Relaxed point defects in VCrO5 (Cm)

Each is one defect in a periodic cell, named by the atoms that it adds and removes. Nearby atoms may have rearranged, and its site needn't be the most stable one. Unless it was free, the lattice is the bulk crystal's, which may come from another functional.

One O vacancy (Cr12O59V12, net moment 2 μB), relaxed in r2SCAN:
83
Lattice="5.3714 1.7822 -9.1919 -5.6907 -1.7834 -9.1752 -10.8231 7.1334 13.7927" pbc="T T T"
O -0.332 -0.004 -18.341
O -1.87 -0.08 -15.855
Cr -1.931 -0.02 -14.314
O -2.177 1.776 -13.839
O -4.104 1.792 -11.714
O -1.749 0.051 -11.344
Cr -1.823 0.011 -9.804
Cr 3.684 1.79 -9.774
O -2.082 1.771 -9.271
O -3.612 -0.006 -9.21
O 1.896 1.772 -9.189
O -3.59 3.553 -9.19
O -5.673 1.787 -9.149
V -4.014 1.78 -8.688
O -4.006 1.774 -7.109
O -7.197 5.358 -6.902
O -1.693 0.001 -6.74
O -7.212 1.693 -6.749
O -1.674 3.57 -6.736
Cr -7.294 5.345 -5.291
Cr -1.761 0.008 -5.2
Cr -7.283 1.75 -5.21
Cr -1.761 3.571 -5.197
O -7.555 3.58 -4.806
O -2.031 1.796 -4.683
O -9.084 5.345 -4.73
O -5.656 5.346 -4.673
O -3.559 0.005 -4.628
O -0.094 0.028 -4.586
O -9.077 1.782 -4.633
O -5.62 1.785 -4.592
O 1.934 1.803 -4.64
O -3.57 3.575 -4.648
O -0.103 3.59 -4.56
V -9.476 3.566 -4.168
V -3.968 5.36 -4.186
V -3.952 1.788 -4.125
V 1.571 3.57 -4.116
O -9.354 3.609 -2.601
O -3.985 5.404 -2.614
O -9.42 7.076 -2.583
O -3.95 1.797 -2.549
O -1.627 0.029 -2.121
O -7.128 1.757 -2.146
O -1.647 3.647 -2.056
O -7.116 5.384 -2.144
Cr -7.187 1.772 -0.605
Cr -7.186 5.364 -0.605
Cr -1.697 3.581 -0.515
O -10.936 3.569 -0.108
O -7.437 3.566 -0.122
O -7.456 7.15 -0.079
O -5.524 1.759 0.016
O -1.946 1.78 -0.044
O -3.513 3.549 -0.002
O -5.523 5.345 0.015
O -8.958 5.362 0.003
O -11.043 7.117 0.031
O -1.969 5.298 0.121
O -13.036 5.403 0.114
Cr -12.675 3.572 0.428
V -3.873 1.775 0.516
V -9.339 3.567 0.492
V -9.387 7.136 0.503
V -3.906 5.321 0.611
O -3.89 1.774 2.095
O -9.418 3.567 2.076
O -9.382 7.15 2.083
O -3.98 5.204 2.189
O -6.994 5.35 2.441
Cr -7.124 5.352 3.975
O -12.925 5.321 4.414
O -7.41 3.577 4.501
O -8.942 5.349 4.482
O -7.395 7.124 4.502
O -10.988 7.121 4.624
O -5.492 5.348 4.7
V -14.847 5.343 5.035
V -9.315 7.113 5.07
O -9.284 7.037 6.645
O -8.919 5.351 9.496
V -9.287 7.169 9.775
O -9.343 7.3 11.351
